Relaxed structures from a DFT study of gaseous IrI3; name: iridium triiodide

They can include metastable forms and fragments. An ion may have rearranged or come apart. Learned potentials proposed many of the starting structures.

The neutral form of IrI3 (3 I and 1 Ir atoms, singlet), relaxed in ωB97X-D3(BJ):
4
pbc="F F F"
Ir 0.15 0.217 0.742
I 0.552 -2.159 0.241
I -2.17 0.559 -0.005
I 1.469 1.383 -0.978

The cation of IrI3 (3 I and 1 Ir atoms, charge +1, quartet), relaxed in ωB97X-D3(BJ):
4
pbc="F F F"
Ir -0.053 0.157 -0.152
I -1.536 -0.848 -1.804
I 0.507 -1.527 1.468
I 1.082 2.217 0.487

The anion of IrI3 (3 I and 1 Ir atoms, charge -1, doublet), relaxed in ωB97X-D3(BJ):
4
pbc="F F F"
Ir -0.343 -0.322 0.173
I 1.281 -2.258 0.51
I -2.322 1.275 -0.003
I 1.384 1.305 -0.68
